Relaxed point defects in La2Si2O7 (P21/c)

Each is one defect in a periodic cell, named by the atoms that it adds and removes. Nearby atoms may have rearranged, and its site needn't be the most stable one. Unless it was free, the lattice is the bulk crystal's, which may come from another functional.

One interstitial H atom (HLa16O56Si16, charge -1), loosely relaxed in r2SCAN:
89
Lattice="5.4439 -8.7944 0.0036 5.4439 8.7944 0.0036 0.0839 0 13.1854" pbc="T T T"
Si 1.534 -2.13 0.316
Si 6.786 -2.082 0.354
O 5.576 5.933 0.677
O 5.441 -2.892 0.783
O 6.751 -0.519 0.808
O 1.538 -0.611 0.875
O 2.672 -3.085 1.035
H 4.028 4.132 1.03
O 8.014 -2.845 1.097
La 7.054 -5.339 1.194
O 3.544 1.801 1.217
O 9.011 2.295 1.228
La 6.752 3.518 1.167
O 6.294 -7.254 2.311
Si 6.686 0.021 2.345
Si 1.283 -0.016 2.365
O 6.296 1.587 2.372
La 4.11 -2.717 3.032
La 4.103 6.045 2.953
O 5.488 8.055 3.143
O 5.484 -0.703 3.176
O 8.06 -0.246 3.186
O 5.617 -4.649 3.305
O 2.602 -0.273 3.303
O 5.632 4.187 3.347
O 2.753 3.639 3.415
O 8.21 3.696 3.415
La 4.106 1.631 3.532
La 9.559 1.699 3.479
Si 6.955 -4.457 4.216
Si 6.982 4.355 4.246
O 7.386 -2.908 4.307
O 1.959 -2.891 4.379
O 4.614 -2.134 5.347
La 6.842 -0.967 5.374
La 1.325 -0.944 5.396
O 4.537 6.681 5.373
O 5.502 -7.504 5.557
O 5.528 1.262 5.563
O 6.754 -5.106 5.696
O 6.78 3.664 5.706
O 8.117 1.328 5.826
O 2.657 1.364 5.821
Si 6.732 -6.638 6.232
Si 6.757 2.133 6.237
Si 4.259 -2.164 6.921
Si 4.239 6.628 6.957
O 2.884 -1.365 7.29
O 8.312 -1.37 7.361
O 4.241 -3.685 7.493
O 5.474 -1.271 7.598
O 4.243 5.119 7.557
O 5.456 7.519 7.635
La 4.174 0.952 7.733
O 6.44 -6.702 7.818
La 9.615 0.938 7.783
O 6.452 2.076 7.82
O 3.653 2.887 8.898
O 9.054 2.879 8.852
Si 4.025 -4.36 8.96
Si 4.041 4.45 9.033
La 6.87 -1.694 9.622
La 1.393 -1.713 9.663
O 2.783 -3.685 9.761
O 8.227 -3.697 9.837
O 2.895 0.255 9.827
O 5.379 -4.189 9.861
O 8.358 0.249 9.943
O 5.497 0.694 9.936
O 5.383 4.649 9.944
O 5.495 -8.086 10.005
La 6.905 -6.115 10.139
La 6.869 2.685 10.159
O 4.642 -1.569 10.709
Si 4.248 -0.007 10.708
Si 9.71 0.04 10.847
O 4.657 7.275 10.982
O 1.99 -2.184 11.933
La 4.164 -3.43 12.009
O 7.175 -2.285 11.963
O 8.308 3.175 12.125
O 4.053 0.553 12.201
O 2.872 2.984 12.166
La 4.043 5.307 12.16
O 9.526 0.757 12.294
O 5.447 -5.719 12.512
O 5.461 2.802 12.468
Si 4.06 2.042 12.859
Si 9.499 2.284 12.855

One interstitial H atom (HLa16O56Si16, charge -3), loosely relaxed in r2SCAN:
89
Lattice="5.4439 -8.7944 0.0036 5.4439 8.7944 0.0036 0.0839 0 13.1854" pbc="T T T"
Si 1.562 -2.168 0.317
Si 6.836 -1.895 0.316
O 5.593 5.905 0.641
O 5.441 -2.647 0.733
O 1.567 -0.648 0.892
O 6.78 -0.367 0.915
La 7.103 -5.27 1.045
O 2.678 -3.134 1.066
O 8.025 -2.708 1.095
H 4.043 4.142 1.087
O 8.902 2.189 1.25
La 6.707 3.52 1.167
O 3.634 1.756 1.26
O 6.265 -7.249 2.254
Si 1.275 -0.001 2.349
Si 6.692 0.106 2.45
O 6.308 1.671 2.545
La 4.083 6.038 2.917
La 4.15 -2.675 2.999
O 5.486 8.058 3.134
O 5.479 -0.645 3.241
O 5.616 -4.629 3.25
O 2.576 -0.236 3.321
O 8.055 -0.193 3.301
O 2.759 3.679 3.404
O 8.244 3.727 3.436
O 5.667 4.257 3.355
La 9.565 1.743 3.483
La 4.085 1.669 3.572
Si 6.943 -4.431 4.173
O 7.353 -2.878 4.286
Si 7.014 4.383 4.261
O 2.009 -2.87 4.42
O 4.64 -2.155 5.34
La 1.318 -0.933 5.392
La 6.838 -0.947 5.426
O 4.553 6.661 5.375
O 5.497 -7.49 5.545
O 5.504 1.265 5.606
O 6.718 -5.087 5.653
O 6.77 3.671 5.706
O 2.638 1.403 5.839
O 8.08 1.339 5.943
Si 6.707 -6.605 6.24
Si 6.713 2.156 6.29
Si 4.25 -2.164 6.904
Si 4.262 6.607 6.96
O 2.89 -1.331 7.24
O 8.333 -1.402 7.364
O 4.155 -3.684 7.462
O 5.462 -1.29 7.601
O 4.266 5.094 7.553
O 5.477 7.499 7.634
O 6.4 -6.662 7.818
La 4.122 0.939 7.79
La 9.657 0.938 7.816
O 6.328 2.15 7.854
O 8.935 2.871 8.764
Si 3.938 -4.383 8.919
O 3.608 2.875 8.896
Si 4.046 4.418 9.027
La 1.381 -1.755 9.726
La 6.892 -1.707 9.669
O 5.301 -4.257 9.788
O 2.724 -3.721 9.761
O 8.244 -3.687 9.814
O 2.917 0.151 9.895
O 8.373 0.27 9.895
O 5.476 0.656 9.975
O 5.369 4.594 9.956
O 5.474 -8.052 10.066
La 6.847 2.648 10.199
La 6.889 -5.991 10.312
O 4.694 -1.671 10.684
Si 4.274 -0.118 10.758
Si 9.684 0.012 10.85
O 4.668 7.25 10.908
La 4.302 -3.542 12.026
O 2.068 -2.168 11.953
O 7.39 -1.724 11.967
O 8.312 3.115 12.133
O 2.99 2.77 12.153
La 3.868 5.296 12.158
O 4.15 0.363 12.292
O 9.447 0.646 12.327
O 5.558 2.618 12.516
O 5.404 -5.885 12.595
Si 4.147 1.88 12.894
Si 9.434 2.17 12.891

One interstitial H atom (HLa16O56Si16, charge -2, atomic moments summing to 0.5 μB), loosely relaxed in r2SCAN:
89
Lattice="5.4439 -8.7944 0.0036 5.4439 8.7944 0.0036 0.0839 0 13.1854" pbc="T T T"
Si 1.537 -2.161 0.316
Si 6.812 -1.959 0.331
O 5.582 5.888 0.647
O 5.458 -2.774 0.747
O 1.539 -0.64 0.876
O 6.747 -0.412 0.855
O 2.677 -3.116 1.039
H 3.988 4.135 1.047
La 7.101 -5.296 1.091
O 8.043 -2.707 1.091
O 3.617 1.768 1.232
O 8.962 2.254 1.221
La 6.725 3.509 1.162
O 6.286 -7.251 2.267
Si 1.277 -0.009 2.349
Si 6.693 0.071 2.4
O 6.314 1.637 2.485
La 4.087 6.051 2.929
La 4.134 -2.703 3.012
O 5.49 8.058 3.14
O 5.486 -0.671 3.209
O 8.062 -0.222 3.24
O 5.613 -4.646 3.273
O 2.586 -0.26 3.305
O 5.649 4.23 3.34
O 2.754 3.662 3.398
O 8.228 3.718 3.419
La 4.093 1.655 3.547
La 9.566 1.732 3.471
Si 6.947 -4.446 4.184
Si 6.996 4.372 4.244
O 7.363 -2.892 4.29
O 1.984 -2.878 4.394
O 4.621 -2.154 5.343
La 6.837 -0.952 5.391
La 1.325 -0.944 5.394
O 4.537 6.675 5.377
O 5.502 -7.499 5.548
O 5.513 1.265 5.583
O 6.739 -5.099 5.666
O 6.767 3.673 5.697
O 2.648 1.379 5.822
O 8.1 1.341 5.873
Si 6.723 -6.622 6.228
Si 6.735 2.149 6.254
Si 4.26 -2.163 6.915
Si 4.246 6.623 6.961
O 2.891 -1.351 7.271
O 8.321 -1.371 7.362
O 4.226 -3.677 7.5
O 5.477 -1.266 7.58
O 4.232 5.115 7.562
O 5.465 7.508 7.636
O 6.429 -6.687 7.813
La 4.153 0.946 7.752
La 9.633 0.944 7.781
O 6.398 2.117 7.83
O 9.011 2.876 8.811
O 3.63 2.882 8.88
Si 3.995 -4.37 8.957
Si 4.029 4.436 9.034
La 6.878 -1.684 9.617
La 1.389 -1.736 9.694
O 2.748 -3.714 9.762
O 8.218 -3.703 9.841
O 5.347 -4.234 9.858
O 2.887 0.238 9.877
O 8.367 0.265 9.907
O 5.481 0.669 9.946
O 5.371 4.623 9.939
O 5.486 -8.079 10.022
La 6.911 -6.092 10.212
La 6.852 2.67 10.168
O 4.627 -1.635 10.612
Si 4.253 -0.07 10.719
Si 9.696 0.024 10.84
O 4.656 7.261 10.944
O 2.036 -2.179 11.944
O 7.233 -1.97 11.938
La 4.232 -3.46 12.012
O 2.948 2.778 12.122
O 8.312 3.168 12.118
La 3.927 5.279 12.162
O 4.153 0.39 12.261
O 9.479 0.717 12.294
O 5.43 -5.79 12.534
O 5.531 2.668 12.488
Si 4.128 1.908 12.866
Si 9.469 2.244 12.855

One interstitial H atom (HLa16O56Si16, atomic moments summing to 0.6 μB), loosely relaxed in r2SCAN:
89
Lattice="5.4439 -8.7944 0.0036 5.4439 8.7944 0.0036 0.0839 0 13.1854" pbc="T T T"
Si 1.492 -2.204 0.337
Si 6.861 -2.204 0.356
O 5.552 5.825 0.735
O 5.506 -3.018 0.774
O 1.49 -0.675 0.876
O 6.829 -0.661 0.859
O 2.687 -3.102 1.036
O 8.092 -3.04 1.056
La 6.834 -5.328 1.171
O 3.656 2.149 1.209
O 9.119 2.328 1.224
La 6.852 3.474 1.176
H 4.141 3.826 1.268
O 6.308 -7.287 2.276
O 6.322 1.525 2.313
Si 1.277 -0.051 2.362
Si 6.701 -0.044 2.361
La 4.091 6.064 3.035
La 4.093 -2.729 3.061
O 5.477 -0.729 3.185
O 8.069 -0.287 3.222
O 5.488 8.049 3.167
O 5.589 -4.678 3.321
O 2.625 -0.272 3.263
O 2.721 3.625 3.391
O 8.182 3.664 3.41
O 5.602 4.135 3.352
La 9.553 1.672 3.525
La 4.123 1.648 3.584
Si 6.943 -4.471 4.214
Si 6.957 4.336 4.242
O 1.915 -2.9 4.337
O 7.349 -2.913 4.296
O 4.548 -2.081 5.357
La 1.343 -0.952 5.41
La 6.821 -0.973 5.406
O 4.511 6.725 5.363
O 5.518 -7.513 5.546
O 5.53 1.264 5.558
O 6.758 -5.111 5.698
O 6.773 3.671 5.714
O 8.12 1.337 5.808
O 2.672 1.36 5.806
Si 6.745 -6.644 6.225
Si 6.76 2.135 6.234
Si 4.237 -2.143 6.939
Si 4.227 6.649 6.95
O 2.868 -1.346 7.338
O 8.303 -1.357 7.374
O 4.222 -3.675 7.473
O 4.227 5.121 7.495
O 5.46 -1.268 7.622
O 5.452 7.525 7.629
O 6.46 -6.723 7.811
La 4.175 0.964 7.754
La 9.612 0.951 7.772
O 6.471 2.059 7.818
Si 4.035 -4.33 8.95
O 3.651 2.909 8.881
O 9.087 2.902 8.862
Si 4.041 4.472 8.977
La 1.404 -1.68 9.638
La 6.858 -1.671 9.641
O 5.39 -4.124 9.842
O 2.799 -3.659 9.765
O 8.244 -3.655 9.791
O 2.893 0.283 9.887
O 8.343 0.286 9.933
O 5.392 4.684 9.874
O 5.487 -8.052 10.002
O 5.484 0.74 9.98
La 6.886 -6.071 10.111
La 6.888 2.717 10.12
O 4.643 -1.513 10.839
Si 4.246 0.047 10.772
Si 9.697 0.067 10.823
O 4.647 7.299 10.917
O 1.885 -2.271 11.942
La 4.123 -3.434 11.994
O 7.244 -2.312 11.959
La 4.088 5.358 12.038
O 8.284 3.14 12.135
O 2.842 3.104 12.155
O 4.046 0.668 12.258
O 9.516 0.728 12.299
O 5.429 -5.742 12.419
O 5.436 2.974 12.406
Si 4.058 2.193 12.796
Si 9.499 2.262 12.826

One interstitial Ag atom (AgLa16O56Si16, net moment 1 μB), relaxed in r2SCAN with the lattice free:
89
Lattice="5.4411 8.8017 -0.0297 5.4835 -8.8292 0.0349 16.306 0.0057 -13.2275" pbc="T T T"
Si 17.776 -2.367 -12.797
Si 23.236 -2.291 -12.845
O 21.867 -3.075 -12.43
O 21.839 5.684 -12.414
O 23.224 -0.752 -12.325
O 19.009 -3.245 -12.17
O 17.821 -0.853 -12.195
O 18.98 5.672 -12.198
La 17.71 3.401 -12.098
La 23.142 3.356 -12.057
O 20.007 -6.535 -12.004
O 20.062 2.351 -12.048
O 17.194 1.437 -10.933
O 22.641 1.426 -10.899
Si 17.583 -0.114 -10.754
Si 23.036 -0.137 -10.833
La 14.94 -2.79 -10.126
La 20.421 -2.813 -10.13
O 16.332 -0.78 -9.978
O 21.803 -0.821 -10.027
O 13.469 -0.328 -9.956
O 18.934 -0.304 -9.871
O 16.424 4.061 -9.917
O 19.041 -5.201 -9.79
O 16.442 -4.76 -9.842
O 19.017 3.619 -9.843
La 14.957 1.641 -9.705
La 20.436 1.654 -9.693
Si 17.807 -4.525 -8.975
Si 17.778 4.286 -9.029
O 18.189 -2.958 -8.908
O 18.165 5.849 -8.943
O 15.365 6.67 -7.862
O 15.367 -2.133 -7.818
La 12.193 -0.996 -7.797
La 17.649 -1.016 -7.753
O 16.373 1.234 -7.673
O 10.916 1.263 -7.679
O 17.595 3.647 -7.547
O 12.161 3.665 -7.522
O 13.514 1.33 -7.42
O 18.965 1.334 -7.383
Si 12.152 2.127 -7.004
Si 17.59 2.121 -6.998
Si 9.616 -2.18 -6.25
Si 15.061 -2.183 -6.236
O 8.247 -1.383 -5.856
O 13.69 -1.388 -5.849
O 9.604 -3.711 -5.711
O 15.049 -3.713 -5.701
O 10.838 -1.3 -5.576
O 16.284 -1.308 -5.555
La 15.012 0.949 -5.451
La 9.559 0.965 -5.469
O 11.837 -6.719 -5.388
O 11.874 2.055 -5.419
O 9.072 -5.905 -4.268
O 9.005 2.919 -4.331
Si 9.441 -4.335 -4.218
Si 9.403 4.48 -4.249
La 12.231 -1.711 -3.556
La 6.785 -1.699 -3.534
O 8.208 -3.656 -3.409
O 10.765 4.705 -3.376
O 8.179 5.167 -3.425
O 10.804 -4.084 -3.349
O 13.787 0.212 -3.307
O 8.255 0.266 -3.327
O 10.823 0.75 -3.301
O 5.435 0.741 -3.249
La 12.274 2.738 -3.092
La 6.793 2.75 -3.108
Si 4.218 0.073 -2.416
Si 9.613 0.082 -2.447
O 10.034 -1.468 -2.307
O 4.62 -1.477 -2.249
La 4.057 -3.444 -1.162
La 9.529 -3.418 -1.161
O 7.228 -2.359 -1.203
O 7.155 6.476 -1.192
O 8.301 -5.591 -1.036
O 4.047 0.776 -0.954
O 9.411 0.758 -0.979
O 8.171 3.137 -1.049
O 5.296 -5.66 -0.764
Ag 1.35 0.585 -0.789
O 5.387 3.082 -0.832
Si 4.015 2.313 -0.413
Si 9.41 2.275 -0.397

One interstitial Na atom (La16NaO56Si16, net moment 1 μB), relaxed in r2SCAN with the lattice free:
89
Lattice="5.4755 8.845 -0.0018 5.4261 -8.8135 0.0222 16.2522 0.0659 -13.1481" pbc="T T T"
Si 17.711 -2.171 -12.784
Si 23.147 -2.187 -12.81
O 21.775 -2.965 -12.388
O 21.818 5.864 -12.422
O 23.163 -0.653 -12.281
O 17.679 -0.644 -12.239
O 18.948 5.744 -12.172
O 18.928 -3.037 -12.09
O 19.927 2.39 -11.957
La 17.662 3.495 -12.023
O 20.002 -6.358 -11.928
La 23.14 3.58 -11.949
O 22.575 1.59 -10.927
Si 22.97 0.03 -10.816
O 17.175 1.562 -10.83
Si 17.53 -0.011 -10.745
La 14.888 -2.663 -10.137
La 20.333 -2.628 -10.069
O 21.733 -0.632 -9.993
O 16.281 -0.667 -9.938
O 18.888 -0.251 -9.873
O 13.422 -0.197 -9.94
O 16.41 4.199 -9.887
O 16.411 -4.57 -9.811
O 19.015 3.771 -9.832
O 18.971 -5.078 -9.736
La 20.358 1.731 -9.644
La 14.942 1.757 -9.649
Si 17.776 4.448 -9.041
O 18.143 6.012 -8.954
Si 17.756 -4.395 -8.895
O 18.186 -2.849 -8.743
O 15.232 -2.083 -7.797
La 12.182 -0.87 -7.796
O 15.457 6.77 -7.789
O 10.889 1.311 -7.657
La 17.525 -0.88 -7.642
O 16.331 1.479 -7.628
O 12.136 3.714 -7.465
O 17.637 3.826 -7.544
O 13.464 1.366 -7.292
O 18.947 1.505 -7.348
Si 12.093 2.182 -6.934
Si 17.583 2.293 -6.947
Si 14.92 -2.263 -6.225
Si 9.617 -2.145 -6.22
O 14.873 -3.838 -5.762
O 13.504 -1.568 -5.81
O 8.213 -1.438 -5.836
O 9.718 -3.694 -5.707
Na 12.17 -3.914 -5.602
O 16.114 -1.448 -5.477
O 10.792 -1.254 -5.486
O 11.802 -6.29 -5.374
La 9.48 0.966 -5.412
La 15.142 0.996 -5.439
O 11.709 2.139 -5.37
O 14.406 2.951 -4.392
Si 9.393 -4.361 -4.242
O 9.049 2.891 -4.167
Si 9.394 4.467 -4.223
La 6.752 -1.646 -3.608
O 8.183 -3.63 -3.451
O 8.118 5.177 -3.5
La 12.255 -1.475 -3.427
O 10.754 4.781 -3.39
O 10.744 -4.184 -3.339
O 8.287 0.292 -3.239
O 13.734 0.416 -3.245
O 5.431 0.768 -3.217
O 10.886 0.748 -3.144
La 12.247 2.777 -3.11
La 6.837 2.713 -2.974
Si 4.187 0.113 -2.395
O 4.509 -1.461 -2.344
Si 9.63 0.102 -2.336
O 10.046 -1.45 -2.195
O 7.153 -2.334 -1.252
La 4.058 -3.395 -1.187
La 9.458 -3.44 -1.198
O 7.278 6.567 -1.214
O 8.218 -5.689 -1.073
O 8.234 3.23 -1.012
O 4.051 0.734 -0.903
O 9.421 0.803 -0.883
O 5.353 -5.737 -0.825
O 5.38 3.07 -0.762
Si 4.009 2.27 -0.382
Si 9.465 2.339 -0.372

One interstitial Cu atom (CuLa16O56Si16, net moment 1 μB), relaxed in r2SCAN with the lattice free:
89
Lattice="5.4657 8.808 0.0248 5.4544 -8.8009 -0.0149 16.2939 -0.0189 -13.1948" pbc="T T T"
Si 17.776 -2.243 -12.862
Si 23.226 -2.251 -12.85
O 21.856 -3.042 -12.452
O 21.873 5.771 -12.437
O 17.767 -0.708 -12.335
O 23.224 -0.718 -12.321
O 19 -3.118 -12.188
O 18.998 5.674 -12.162
O 20.042 -6.457 -12.019
O 20.021 2.327 -12.012
La 17.724 3.422 -12.049
La 23.19 3.433 -12.049
O 17.223 1.483 -10.897
O 22.648 1.481 -10.923
Si 17.599 -0.084 -10.84
Si 23.057 -0.077 -10.834
La 14.954 -2.718 -10.16
La 20.4 -2.725 -10.172
O 16.378 -0.777 -10.028
O 21.828 -0.764 -10.016
O 13.493 -0.301 -9.965
O 18.964 -0.323 -9.97
O 18.999 -5.149 -9.907
O 16.429 -4.685 -9.914
O 16.482 4.138 -9.907
O 19.058 3.642 -9.823
La 20.443 1.654 -9.696
La 14.995 1.709 -9.643
Si 17.792 -4.493 -9.041
Si 17.835 4.322 -9.012
O 18.207 -2.942 -8.907
O 18.237 5.873 -8.874
O 15.374 -2.058 -7.831
La 12.234 -0.975 -7.802
La 17.676 -0.993 -7.793
O 15.374 6.707 -7.796
O 16.461 1.173 -7.658
O 10.906 1.246 -7.649
O 12.159 3.628 -7.558
O 17.634 3.647 -7.537
O 13.476 1.245 -7.41
O 19.029 1.352 -7.403
Cu 15.108 3.848 -7.241
Si 12.15 2.106 -7
Si 17.647 2.108 -6.995
Si 9.63 -2.089 -6.237
Si 15.088 -2.124 -6.245
O 8.26 -1.33 -5.819
O 13.718 -1.345 -5.827
O 9.629 -3.653 -5.712
O 15.086 -3.664 -5.73
O 16.315 -1.255 -5.57
O 10.858 -1.246 -5.564
La 15.038 1.016 -5.471
O 11.908 -6.73 -5.431
La 9.577 1.004 -5.437
O 11.891 2.089 -5.408
O 9.068 -5.857 -4.294
O 9.07 2.944 -4.302
Si 9.45 -4.3 -4.199
Si 9.456 4.508 -4.227
La 6.793 -1.622 -3.545
La 12.286 -1.626 -3.54
O 10.819 -4.062 -3.359
O 8.217 -3.6 -3.428
O 8.22 5.18 -3.414
O 8.309 0.327 -3.267
O 13.764 0.344 -3.285
O 10.813 4.734 -3.347
O 5.442 0.772 -3.226
O 10.899 0.778 -3.206
La 6.849 2.751 -3.086
La 12.292 2.755 -3.079
Si 4.2 0.111 -2.414
Si 9.667 0.105 -2.386
O 4.58 -1.455 -2.326
O 10.063 -1.455 -2.301
La 4.065 -3.41 -1.207
La 9.519 -3.394 -1.178
O 7.226 -2.292 -1.24
O 7.249 6.518 -1.225
O 8.242 -5.642 -1.086
O 8.254 3.149 -1.062
O 9.493 0.749 -0.903
O 4.025 0.753 -0.931
O 5.386 -5.732 -0.834
O 5.382 3.079 -0.812
Si 4.017 2.285 -0.401
Si 9.487 2.285 -0.383

One interstitial Fe atom (FeLa16O56Si16, net moment 2 μB), relaxed in r2SCAN with the lattice free:
89
Lattice="5.4776 8.8403 -0.0563 5.4136 -8.7954 0.0396 16.279 0.1424 -13.2378" pbc="T T T"
Si 23.177 -2.111 -12.882
Si 17.652 -2.267 -12.826
O 21.808 -2.909 -12.488
O 21.776 5.835 -12.386
O 17.594 -0.688 -12.319
O 23.16 -0.576 -12.35
O 18.902 -3.087 -12.17
O 18.976 5.813 -12.233
O 20.245 2.664 -12.082
La 23.113 3.522 -12.073
La 17.742 3.553 -12.112
O 19.95 -6.357 -12.006
O 17.168 1.602 -10.934
O 22.686 1.595 -10.876
Si 17.536 0.042 -10.819
Si 23.018 0.018 -10.847
La 20.349 -2.612 -10.17
La 14.907 -2.666 -10.132
O 16.306 -0.636 -10.019
O 21.774 -0.636 -10.035
O 13.486 -0.287 -9.966
O 18.899 -0.222 -9.972
O 16.44 4.246 -9.967
O 19.013 3.744 -9.871
O 18.993 -5.051 -9.797
O 16.397 -4.639 -9.829
La 14.928 1.743 -9.733
La 20.429 1.774 -9.744
Si 17.781 4.428 -9.057
Si 17.762 -4.39 -8.971
O 18.136 -2.822 -8.911
O 18.195 5.981 -8.934
O 15.352 6.863 -7.896
O 15.336 -1.97 -7.824
La 12.194 -0.898 -7.788
La 17.629 -0.871 -7.792
O 10.907 1.376 -7.69
O 16.352 1.369 -7.709
O 17.577 3.776 -7.583
O 18.951 1.458 -7.462
O 12.193 3.77 -7.52
O 13.5 1.418 -7.448
Si 17.583 2.246 -7.05
Si 12.149 2.229 -7.018
Si 9.601 -2.064 -6.252
Si 15.058 -2.036 -6.237
O 9.557 -3.605 -5.751
O 8.25 -1.253 -5.823
O 13.69 -1.248 -5.825
O 15.064 -3.566 -5.705
O 10.843 -1.211 -5.581
O 16.289 -1.159 -5.578
La 9.556 1.063 -5.483
La 15.013 1.081 -5.495
O 11.828 -6.66 -5.407
O 11.876 2.143 -5.431
O 9.033 3.024 -4.393
O 9.028 -5.809 -4.321
Si 9.402 -4.24 -4.26
Si 9.447 4.577 -4.27
La 6.822 -1.578 -3.538
La 12.213 -1.564 -3.543
O 8.215 5.261 -3.457
O 10.766 -3.991 -3.402
O 8.171 -3.579 -3.434
O 10.787 4.759 -3.36
O 13.742 0.432 -3.315
O 8.264 0.452 -3.305
O 5.445 0.801 -3.252
O 10.868 0.846 -3.253
La 6.843 2.831 -3.139
La 12.293 2.822 -3.117
Si 4.214 0.123 -2.452
O 9.956 -1.385 -2.411
Si 9.623 0.192 -2.441
O 4.582 -1.437 -2.337
La 4.008 -3.388 -1.159
La 9.528 -3.312 -1.215
O 7.214 -2.273 -1.226
O 6.982 6.342 -1.245
O 8.261 -5.543 -1.062
O 8.251 3.192 -1.095
O 4.156 0.853 -0.951
O 9.482 0.786 -0.938
O 5.451 3.17 -0.941
O 5.356 -5.721 -0.743
Si 9.464 2.321 -0.406
Si 4.098 2.433 -0.445
Fe 2.736 0.011 -0.017

One interstitial Zn atom (La16O56Si16Zn), relaxed in r2SCAN with the lattice free:
89
Lattice="5.4875 8.8247 0.0382 5.4472 -8.7973 -0.0332 16.3226 -0.0098 -13.2275" pbc="T T T"
Si 17.766 -2.24 -12.893
Si 23.255 -2.204 -12.903
O 21.884 -3.003 -12.524
O 21.881 5.793 -12.469
O 17.766 -0.712 -12.352
O 23.234 -0.673 -12.362
O 18.99 -3.12 -12.222
O 19.027 5.715 -12.19
O 19.969 -6.514 -12.086
La 17.746 3.445 -12.095
La 23.202 3.445 -12.08
O 20.068 2.348 -12.034
O 17.167 1.489 -10.969
Si 17.592 -0.064 -10.87
Si 23.071 -0.059 -10.863
O 22.699 1.51 -10.901
La 14.942 -2.721 -10.206
La 20.414 -2.688 -10.197
O 21.847 -0.752 -10.055
O 16.5 -4.646 -9.982
O 16.372 -0.764 -10.047
O 13.504 -0.34 -10.004
O 18.954 -0.263 -9.992
O 16.442 4.165 -9.961
O 19.075 -5.137 -9.912
O 18.992 3.647 -9.942
La 14.975 1.647 -9.736
La 20.465 1.72 -9.677
Si 17.855 -4.471 -9.085
Si 17.798 4.322 -9.072
O 18.247 -2.917 -8.927
O 18.247 5.861 -8.903
O 15.363 -2.086 -7.809
La 12.222 -1.006 -7.821
La 17.697 -0.956 -7.819
O 15.405 6.76 -7.822
O 11.004 1.168 -7.695
O 16.351 1.249 -7.671
O 12.241 3.631 -7.586
O 17.574 3.628 -7.618
O 13.57 1.322 -7.444
O 18.917 1.252 -7.416
Zn 15 -4.928 -7.338
Si 12.199 2.098 -7.037
Si 17.588 2.119 -7.026
Si 9.627 -2.124 -6.274
Si 15.105 -2.017 -6.22
O 8.258 -1.341 -5.855
O 9.617 -3.661 -5.752
O 13.724 -1.274 -5.816
O 15.146 -3.541 -5.628
O 10.856 -1.255 -5.598
O 16.334 -1.144 -5.587
O 11.837 -6.681 -5.472
La 9.581 1.019 -5.504
La 15.025 1.055 -5.452
O 11.92 2.084 -5.447
O 9.029 -5.841 -4.331
Si 9.425 -4.278 -4.261
O 9.06 2.983 -4.341
Si 9.456 4.528 -4.144
La 6.816 -1.597 -3.556
La 12.254 -1.594 -3.553
O 8.19 -3.597 -3.455
O 10.783 -4.06 -3.378
O 8.205 5.201 -3.375
O 8.297 0.362 -3.319
O 13.763 0.367 -3.268
O 10.806 4.714 -3.264
O 5.426 0.787 -3.216
O 10.892 0.798 -3.246
La 6.824 2.769 -3.102
La 12.315 2.761 -3.086
O 10.035 -1.434 -2.355
Si 4.193 0.109 -2.402
Si 9.651 0.131 -2.434
O 4.581 -1.456 -2.333
O 7.254 -2.238 -1.257
La 4.03 -3.397 -1.182
La 9.51 -3.385 -1.219
O 7.231 6.55 -1.212
O 8.23 -5.645 -1.101
O 8.243 3.174 -1.079
O 4.024 0.749 -0.917
O 9.472 0.762 -0.949
O 5.346 -5.746 -0.815
O 5.381 3.081 -0.814
Si 4.018 2.285 -0.393
Si 9.459 2.288 -0.398

One interstitial F atom (FLa16O56Si16, net moment 1 μB), relaxed in r2SCAN with the lattice free:
89
Lattice="5.4639 8.7783 -0.0181 5.4668 -8.781 0.0361 16.3004 0.0346 -13.183" pbc="T T T"
Si 17.774 -2.192 -12.816
Si 23.211 -2.233 -12.81
O 21.855 5.804 -12.453
O 21.861 -3.03 -12.359
O 17.772 -0.653 -12.298
O 23.186 -0.693 -12.309
O 18.987 5.685 -12.188
O 18.984 -3.059 -12.102
O 19.934 2.277 -11.973
La 17.69 3.425 -11.995
La 23.21 3.484 -11.995
O 20.017 -6.428 -11.914
O 22.584 1.533 -10.942
Si 17.592 -0.054 -10.799
Si 23.014 -0.018 -10.837
O 17.149 1.494 -10.846
La 14.934 -2.69 -10.234
La 20.441 -2.691 -10.066
O 16.397 -0.807 -9.994
O 21.812 -0.694 -9.98
O 13.455 -0.198 -10.002
O 16.488 -4.54 -9.867
O 18.945 -0.248 -9.904
O 19.071 3.699 -9.804
O 16.49 4.158 -9.795
O 19.035 -5.104 -9.714
La 14.962 1.684 -9.595
La 20.436 1.688 -9.646
Si 17.87 4.401 -8.957
Si 17.815 -4.377 -8.923
O 12.815 -2.814 -8.918
O 18.288 -2.84 -8.781
La 12.27 -0.878 -7.766
La 17.643 -0.877 -7.752
F 14.948 -0.572 -7.797
O 15.496 6.701 -7.826
O 15.509 -2.597 -7.702
O 10.921 1.311 -7.635
O 16.446 1.481 -7.65
O 12.061 3.764 -7.493
O 12.324 -4.968 -7.421
O 19.014 1.4 -7.357
O 13.48 1.495 -7.282
Si 12.082 2.245 -6.927
Si 17.691 2.267 -6.941
Si 9.656 -2.12 -6.243
Si 15.082 -2.269 -6.103
O 8.265 -1.33 -5.897
O 13.676 -1.553 -5.771
O 9.634 -3.646 -5.689
O 15.146 -3.791 -5.571
O 16.298 -1.326 -5.546
O 10.844 -1.225 -5.525
La 15.088 0.967 -5.5
La 9.553 0.957 -5.406
O 11.728 2.199 -5.355
O 11.919 -6.644 -5.343
O 14.482 2.894 -4.371
Si 9.43 -4.33 -4.229
O 9.038 2.836 -4.163
Si 9.445 4.389 -4.118
La 6.79 -1.693 -3.514
La 12.263 -1.693 -3.516
O 8.202 -3.655 -3.403
O 8.197 5.097 -3.366
O 10.777 -4.14 -3.317
O 13.764 0.281 -3.314
O 8.302 0.224 -3.246
O 5.424 0.738 -3.244
O 10.897 0.712 -3.164
O 10.793 4.64 -3.238
La 6.821 2.712 -3.032
La 12.296 2.684 -3.05
Si 9.659 0.046 -2.35
Si 4.182 0.068 -2.437
O 4.575 -1.493 -2.337
O 10.067 -1.51 -2.235
La 9.502 -3.465 -1.169
O 7.175 -2.355 -1.213
O 7.264 6.481 -1.226
La 4.064 -3.412 -1.127
O 8.235 -5.674 -1.015
O 4.001 0.708 -0.951
O 8.242 3.13 -1.004
O 9.449 0.712 -0.88
O 5.377 -5.766 -0.723
O 5.352 3.029 -0.733
Si 3.981 2.221 -0.365
Si 9.464 2.241 -0.336
